Relaxed surfaces of HfTi4N4 (C2/m)

Miller indices refer to the conventional cell with roughly a = 10.1 Å, b = 3.0 Å, c = 7.4 Å, beta = 119.5°. A slab's termination, or an adsorbate's site, needn't be the most stable one. Unless it was free, the lattice is the bulk crystal's, which may come from another functional.

A (31-2) slab with N added as an adsorbate (4 Hf, 17 N and 16 Ti atoms), relaxed in RPBE with the first 18 atoms held:
37
Lattice="6.8326 0 0 -0.0498 6.89 0 0 0 21.7151" pbc="T T F"
N 2.101 0.748 6.247
N 6.089 2.127 6.257
N 0.705 4.791 6.261
N 4.679 6.137 6.27
Ti 2.656 5.622 6.445
Hf -0.023 6.873 6.362
Ti 4.108 1.209 6.489
Ti 1.281 2.772 6.477
Ti 5.534 4.185 6.469
Ti 2.061 0.722 8.447
N 4.044 1.373 8.529
Hf 6.136 2.066 8.542
N 1.388 2.772 8.51
N 5.415 4.175 8.46
Ti 0.65 4.851 8.545
N -0.043 6.859 8.496
Ti 3.375 3.371 8.617
Ti 4.742 6.232 8.554
Ti 0.006 0.007 10.667
Ti 4.069 1.363 10.66
N 6.134 2.046 10.74
Ti 1.364 2.853 10.657
N 3.36 3.453 10.689
Hf 5.428 4.167 10.681
N 0.697 4.859 10.682
Ti 2.684 5.521 10.743
N 4.732 6.26 10.729
Ti 2.008 0.731 12.736
Ti 6.233 2.103 12.723
Ti 3.332 3.361 12.706
Ti 0.718 4.879 12.708
N 0.051 0.039 12.915
N 4.074 1.428 12.921
N 1.349 2.774 12.885
N 5.453 4.122 12.937
N 2.653 5.514 12.921
Hf 4.711 6.246 12.854

A (201) slab (3 Hf, 12 N and 12 Ti atoms), relaxed in RPBE:
27
Lattice="3.0928 0 0 1.5464 10.9894 0 0 0 23.3744" pbc="T T F"
Ti 1.546 8.527 7.688
N 3.093 7.23 7.781
N 3.093 4.342 8.333
Ti 1.546 5.826 8.352
Hf 1.546 2.845 8.712
N 3.093 1.256 8.905
Ti 3.093 10.844 9.296
N 1.546 9.276 9.507
Ti 3.093 7.838 9.902
Ti 3.093 4.627 10.565
N 1.546 3.194 10.795
Ti 3.093 1.72 11.104
N 1.546 0.248 11.346
Hf 1.546 9.675 11.687
N 3.093 8.112 12.028
Ti 1.546 6.641 12.27
N 3.093 5.167 12.579
Ti 1.546 3.733 12.81
Ti 1.546 0.523 13.473
N 1.546 10.073 13.867
Ti 3.093 8.506 14.079
N 1.546 7.105 14.469
Hf 3.093 5.515 14.662
Ti 3.093 2.535 15.023
N 1.546 4.019 15.042
N 1.546 1.13 15.593
Ti 1.546 10.823 15.686

A (201) slab with N added as an adsorbate (6 Hf, 25 N and 24 Ti atoms), relaxed in RPBE with the first 32 atoms held:
55
Lattice="6.1857 0 0 1.5464 10.9894 0 0 0 23.3744" pbc="T T F"
Ti 1.546 8.527 6.438
Ti 4.639 8.527 6.438
N 3.093 7.23 6.531
N 6.186 7.23 6.531
N 3.093 4.342 7.083
N 6.186 4.342 7.083
Ti 1.546 5.826 7.102
Ti 4.639 5.826 7.102
Hf 1.546 2.845 7.462
Hf 4.639 2.845 7.462
N 3.093 1.256 7.655
N 6.186 1.256 7.655
Ti 3.093 10.844 8.046
Ti 6.186 10.844 8.046
N 1.546 9.276 8.257
N 4.639 9.276 8.257
Ti 3.093 7.838 8.652
Ti 6.186 7.838 8.652
Ti 3.093 4.627 9.315
Ti 6.186 4.627 9.315
N 1.546 3.194 9.545
N 4.639 3.194 9.545
Ti 3.093 1.72 9.854
Ti 6.186 1.72 9.854
N 1.546 0.248 10.096
N 4.639 0.248 10.096
Hf 1.546 9.675 10.437
Hf 4.639 9.675 10.437
N 3.093 8.112 10.778
N 6.186 8.112 10.778
Ti 1.546 6.641 11.02
Ti 4.639 6.641 11.02
N 3.093 5.167 11.331
N 6.185 5.163 11.336
Ti 1.546 3.737 11.561
Ti 4.64 3.733 11.562
Ti 4.639 0.527 12.243
Ti 1.547 0.56 12.188
N 1.549 10.085 12.623
N 4.636 10.086 12.623
Ti 6.185 8.474 12.787
Ti 3.094 8.634 13.125
N 1.532 7.103 13.213
N 4.653 7.104 13.212
Hf 3.092 5.534 13.407
Hf 6.187 5.5 13.417
Ti 3.123 2.524 13.783
Ti 6.153 2.518 13.784
N 1.55 4.02 13.791
N 4.635 4.02 13.8
N 1.546 1.162 14.284
N 4.639 1.113 14.371
Ti 1.662 10.76 14.483
Ti 4.522 10.763 14.484
N 3.093 9.444 14.902

A (101) slab (4 Hf, 16 N and 16 Ti atoms), relaxed in RPBE:
36
Lattice="3.0928 0 0 0 15.3903 0 0 0 21.5944" pbc="T T F"
N 0 12.299 7.45
N 0 3.148 7.518
N 0 6.152 7.535
N 0 15.367 7.496
Hf 1.546 1.593 7.607
Ti 1.546 10.954 7.647
Ti 1.546 7.46 7.69
Ti 1.546 13.866 7.689
Ti 1.546 4.622 7.803
N 1.546 7.712 9.643
Ti 0 0.043 9.711
N 1.546 1.539 9.717
N 1.546 10.731 9.669
Hf 0 12.344 9.748
N 1.546 13.941 9.729
Ti 0 2.998 9.777
Ti 0 6.231 9.752
Ti 0 9.239 9.787
Ti 1.546 1.639 11.817
Hf 1.546 7.684 11.847
Ti 1.546 10.789 11.808
Ti 1.546 13.797 11.843
N 0 3.098 11.877
Ti 1.546 4.595 11.883
N 0 6.087 11.866
N 0 9.296 11.926
N 0 12.316 11.951
Ti 0 0.016 13.791
Ti 0 6.162 13.905
Ti 0 9.074 13.948
Ti 0 12.568 13.905
Hf 0 3.044 13.987
N 1.546 1.489 14.077
N 1.546 4.66 14.099
N 1.546 7.728 14.145
N 1.546 13.876 14.06

A (101) slab with N added as an adsorbate (8 Hf, 33 N and 32 Ti atoms), relaxed in RPBE with the first 36 atoms held:
73
Lattice="6.1857 0 0 0 15.3903 0 0 0 21.5944" pbc="T T F"
N 0 12.299 6.2
N 3.093 12.299 6.2
N 0 15.367 6.246
N 3.093 15.367 6.246
N 0 3.148 6.268
N 3.093 3.148 6.268
N 0 6.152 6.285
N 3.093 6.152 6.285
Hf 1.546 1.593 6.357
Hf 4.639 1.593 6.357
Ti 1.546 7.46 6.44
Ti 4.639 7.46 6.44
Ti 1.546 10.954 6.397
Ti 4.639 10.954 6.397
Ti 1.546 13.866 6.439
Ti 4.639 13.866 6.439
Ti 1.546 4.622 6.553
Ti 4.639 4.622 6.553
N 1.546 7.712 8.393
N 4.639 7.712 8.393
N 1.546 10.731 8.419
N 4.639 10.731 8.419
Ti 0 0.043 8.461
Ti 3.093 0.043 8.461
N 1.546 1.539 8.467
N 4.639 1.539 8.467
Ti 0 2.998 8.527
Ti 3.093 2.998 8.527
Ti 0 6.231 8.502
Ti 3.093 6.231 8.502
Ti 0 9.239 8.537
Ti 3.093 9.239 8.537
Hf 0 12.344 8.498
Hf 3.093 12.344 8.498
N 1.546 13.941 8.479
N 4.639 13.941 8.479
Ti 1.546 10.8 10.541
Ti 1.546 1.633 10.57
Ti 4.639 1.64 10.568
N 0 3.093 10.632
N 3.093 3.093 10.632
Ti 1.546 4.6 10.639
Ti 4.639 4.598 10.642
N 0.003 6.101 10.628
N 3.09 6.101 10.628
Hf 1.546 7.704 10.617
Hf 4.639 7.681 10.587
Ti 4.639 10.807 10.636
Ti 1.546 13.78 10.619
Ti 4.639 13.802 10.59
N 3.097 9.296 10.664
N 6.181 9.296 10.664
N 3.096 12.321 10.69
N 6.183 12.321 10.69
Ti 0.015 15.362 12.552
Ti 3.077 15.362 12.552
Hf 3.094 3.033 12.739
Hf 6.185 3.033 12.739
Ti 0.014 6.187 12.66
Ti 3.079 6.187 12.66
Ti 3.19 9.19 12.683
Ti 6.089 9.19 12.683
Ti 3.178 12.463 12.664
Ti 6.1 12.463 12.664
N 1.546 1.469 12.834
N 4.639 1.475 12.822
N 4.639 4.665 12.846
N 1.546 13.796 12.817
N 4.639 13.862 12.782
N 1.546 4.671 12.857
N 4.639 7.733 12.863
N 1.546 7.778 12.886
N 4.639 10.806 12.857
